Relaxed structures from a DFT study of TiCl4 adsorbed on AlN(10-10), with one NH2 on each top Al and one H on each top N

They can include metastable forms and reference structures, such as a clean host or a free molecule. Learned potentials proposed many of the starting structures, and made any amorphous part.

A slab (Al48Cl4H36N60Ti), relaxed in r2SCAN+rVV10 with the first 72 atoms held:
149
Lattice="10.556 0 0 -4.6852 8.7729 0 0 0 35" pbc="T T F"
H 1.182 0.505 5
H 3.92 1.971 5
H 6.657 3.428 5
H -1.161 4.895 5
H 1.577 6.352 5
H 4.315 7.818 5
H 2.739 0.37 5.476
H 5.476 1.83 5.475
H 8.215 3.294 5.476
H 0.396 4.754 5.475
H 3.135 6.218 5.476
H 5.872 7.679 5.476
N 1.778 0.233 5.77
N 4.515 1.695 5.77
N 7.253 3.156 5.771
N -0.566 4.62 5.77
N 2.173 6.081 5.771
N 4.91 7.544 5.77
H 8.093 1.277 6.665
H 0.274 2.738 6.665
H 3.012 4.201 6.665
H 5.75 5.662 6.665
H -2.068 7.125 6.665
H 0.67 8.586 6.665
Al 1.391 0.721 7.49
Al 4.128 2.183 7.49
Al 6.866 3.645 7.49
Al -0.952 5.107 7.49
Al 1.786 6.569 7.49
Al 4.524 8.031 7.49
N 8.298 0.921 7.607
N 0.48 2.384 7.607
N 3.218 3.846 7.607
N 5.955 5.308 7.607
N -1.863 6.77 7.607
N 0.875 8.232 7.607
N 3.023 0.95 8.423
N 5.761 2.412 8.423
N -2.057 3.875 8.423
N 0.681 5.337 8.423
N 3.418 6.799 8.423
N -4.4 8.261 8.423
Al 6.633 0.752 8.457
Al 9.371 2.214 8.457
Al 1.553 3.676 8.457
Al 4.29 5.138 8.457
Al 7.028 6.6 8.457
Al -0.79 8.062 8.457
Al 0.003 0.001 10.213
N 6.924 0.212 10.232
Al 2.741 1.463 10.213
N -0.894 1.674 10.232
Al 5.479 2.925 10.213
N 1.843 3.136 10.232
Al -2.339 4.387 10.213
N 4.581 4.598 10.232
Al 0.398 5.849 10.213
N -3.237 6.06 10.232
Al 3.136 7.311 10.213
N -0.499 7.522 10.232
Al 5.278 0.001 11.131
N 1.648 0.213 11.116
Al 8.016 1.463 11.131
N 4.386 1.676 11.116
Al 0.198 2.925 11.131
N 7.124 3.138 11.116
Al 2.936 4.387 11.131
N -0.695 4.6 11.116
Al 5.673 5.849 11.131
N 2.043 6.062 11.116
Al -2.145 7.311 11.131
N 4.781 7.524 11.116
Al 1.372 0.733 12.904
N 8.291 0.942 12.918
Al 4.108 2.194 12.909
N 0.478 2.407 12.917
Al 6.844 3.656 12.904
N 3.214 3.868 12.921
Al -0.97 5.118 12.907
N 5.95 5.33 12.92
Al 1.764 6.581 12.906
N -1.864 6.791 12.922
Al 4.502 8.041 12.907
N 0.868 8.254 12.917
Al 6.643 0.733 13.822
N 3.015 0.94 13.81
Al -1.171 2.193 13.815
N 5.755 2.412 13.807
Al 1.57 3.654 13.825
N -2.065 3.869 13.8
Al 4.304 5.118 13.825
N 0.674 5.331 13.816
Al -3.512 6.578 13.815
N 3.407 6.79 13.804
Al -0.771 8.041 13.823
N -4.4 8.252 13.799
Al 10.54 0.027 15.57
N 6.903 0.21 15.604
Al 2.733 1.49 15.587
N -0.892 1.676 15.594
Al 5.467 2.947 15.589
N 1.85 3.14 15.611
Al 8.203 4.392 15.575
N 4.591 4.61 15.619
Al 0.389 5.868 15.594
N -3.233 6.053 15.614
Al 3.119 7.344 15.579
N -0.498 7.519 15.618
N 1.656 0.192 16.433
N 4.395 1.665 16.422
N 7.136 3.112 16.427
N -0.689 4.574 16.42
N 2.057 6.047 16.445
N 4.79 7.513 16.402
Al 8.032 1.422 16.538
Al 0.212 2.895 16.538
Al 5.678 5.867 16.513
Al -2.142 7.291 16.511
Al 5.273 -0.001 16.561
Al 2.96 4.357 16.564
H 4.173 2.068 17.35
H 4.569 7.952 17.321
H 1.462 0.435 17.409
H 7.079 3.373 17.418
H -0.892 4.755 17.405
H 1.934 6.34 17.416
N 8.3 0.755 18.19
N 0.433 2.625 18.306
N 3.238 3.759 18.254
N -1.936 6.904 18.339
N 0.65 8.455 18.345
N 5.816 5.584 18.364
H -1.157 6.273 18.508
H 5.727 4.607 18.634
H 7.508 0.401 18.709
H 2.382 3.372 18.652
H -1.568 7.772 18.738
H 8.956 1.181 18.83
H 0.74 1.788 18.78
H 4.999 6.032 18.78
H 0.883 7.631 18.879
H 5.267 0.449 19.001
H -0.145 3.135 18.963
H 3.732 4.229 18.998
Cl 8.203 4.102 19.445
Cl -4.189 8.32 19.695
Ti -3.276 6.223 19.945
Cl 5.746 5.442 21.395
Cl -1.651 6.76 21.39
